Relaxed crystal structures

Ba2YNbO6 (Fm-3m), relaxed in r2SCAN+rVV10:
{"group": "Fm-3m", "cell": {"a": 8.435}, "sites": [["Ba", "8c", 0.25, 0.25, 0.25], ["Nb", "4a", 0, 0, 0], ["Y", "4b", 0.5, 0.5, 0.5], ["O", "24e", 0.2361, 0, 0]]}

Ba2YPaO6 (Fm-3m), relaxed in r2SCAN+rVV10:
{"group": "Fm-3m", "cell": {"a": 8.77}, "sites": [["Ba", "8c", 0.25, 0.25, 0.25], ["Pa", "4a", 0, 0, 0], ["Y", "4b", 0.5, 0.5, 0.5], ["O", "24e", 0.2465, 0, 0]]}

Ra2YSbO6 (Fm-3m), relaxed in r2SCAN+rVV10:
{"group": "Fm-3m", "cell": {"a": 8.493}, "sites": [["Ra", "8c", 0.25, 0.25, 0.25], ["Sb", "4a", 0, 0, 0], ["Y", "4b", 0.5, 0.5, 0.5], ["O", "24e", 0.2358, 0, 0]]}

Sr2YSbO6 (Fm-3m), relaxed in r2SCAN+rVV10:
{"group": "Fm-3m", "cell": {"a": 8.285}, "sites": [["Sr", "8c", 0.25, 0.25, 0.25], ["Sb", "4a", 0, 0, 0], ["Y", "4b", 0.5, 0.5, 0.5], ["O", "24e", 0.237, 0, 0]]}

LiTl2YF6 (Fm-3m), relaxed in r2SCAN+rVV10:
{"group": "Fm-3m", "cell": {"a": 8.449}, "sites": [["Tl", "8c", 0.25, 0.25, 0.25], ["Li", "4a", 0, 0, 0], ["Y", "4b", 0.5, 0.5, 0.5], ["F", "24e", 0.2435, 0, 0]]}

Ba2YPO6 (Fm-3m), relaxed in r2SCAN+rVV10:
{"group": "Fm-3m", "cell": {"a": 7.996}, "sites": [["Ba", "8c", 0.25, 0.25, 0.25], ["P", "4a", 0, 0, 0], ["Y", "4b", 0.5, 0.5, 0.5], ["O", "24e", 0.2187, 0, 0]]}
